Relaxed crystal structures

Lu3AuO6 (P-1), relaxed in r2SCAN:
{"group": "P-1", "cell": {"a": 3.485, "b": 5.472, "c": 6.973, "alpha": 90.68, "beta": 102.62, "gamma": 88.71}, "sites": [["Lu", "1a", 0, 0, 0], ["Au", "1b", 0, 0, 0.5], ["Lu", "2i", 0.6121, 0.4683, 0.2631], ["O", "2i", 0.1283, 0.1986, 0.2845], ["O", "2i", 0.1679, 0.6783, 0.397], ["O", "2i", 0.475, 0.2564, 0.9671]]}

Lu15IrO24 (R-3), relaxed in r2SCAN:
{"group": "R-3", "cell": {"a": 14.632, "c": 8.973}, "sites": [["Ir", "3a", 0, 0, 0], ["Lu", "9e", 0.5, 0, 0], ["Lu", "18f", 0.1046, 0.176, 0.6465], ["Lu", "18f", 0.2247, 0.9873, 0.0214], ["O", "18f", 0.9214, 0.0697, 0.1129], ["O", "18f", 0.1696, 0.6012, 0.0585], ["O", "18f", 0.5195, 0.9932, 0.7525], ["O", "18f", 0.3949, 0.3324, 0.0748]]}

Lu15IrO24 (C2), relaxed in r2SCAN:
{"group": "C2", "cell": {"a": 14.578, "b": 10.268, "c": 10.395, "beta": 134.6}, "sites": [["Ir", "2a", 0, 0.958, 0], ["Lu", "2a", 0, 0.4661, 0], ["Lu", "2b", 0, 0.5317, 0.5], ["Lu", "2b", 0, 0.0331, 0.5], ["Lu", "4c", 0.9669, 0.2438, 0.2145], ["Lu", "4c", 0.0328, 0.7534, 0.2816], ["Lu", "4c", 0.2513, 0.0013, 0.5363], ["Lu", "4c", 0.75, -0.0026, 0.9665], ["Lu", "4c", 0.2468, 0.2435, 0.25], ["Lu", "4c", 0.2483, 0.753, 0.2505], ["O", "4c", 0.1528, 0.3846, 0.0235], ["O", "4c", 0.8516, 0.609, 0.4834], ["O", "4c", 0.8459, 0.1059, 0.2165], ["O", "4c", 0.1529, 0.9053, 0.2821], ["O", "4c", 0.3894, 0.3787, 0.4859], ["O", "4c", 0.6054, 0.6073, 0.01], ["O", "4c", 0.6074, 0.1216, 0.2051], ["O", "4c", 0.392, 0.879, 0.2922], ["O", "4c", 0.3773, 0.1535, 0.2336], ["O", "4c", 0.6188, 0.8471, 0.2607], ["O", "4c", 0.6153, 0.3452, 0.9824], ["O", "4c", 0.3791, 0.655, 0.5198]]}

Lu15BiO24 (R-3), relaxed in r2SCAN:
{"group": "R-3", "cell": {"a": 14.764, "c": 9.036}, "sites": [["Bi", "3a", 0, 0, 0], ["Lu", "9e", 0.5, 0, 0], ["Lu", "18f", 0.1059, 0.1786, 0.6425], ["Lu", "18f", 0.2311, 0.9905, 0.0235], ["O", "18f", 0.9102, 0.075, 0.1178], ["O", "18f", 0.1708, 0.6016, 0.0564], ["O", "18f", 0.5182, 0.9935, 0.7556], ["O", "18f", 0.3951, 0.3348, 0.0702]]}
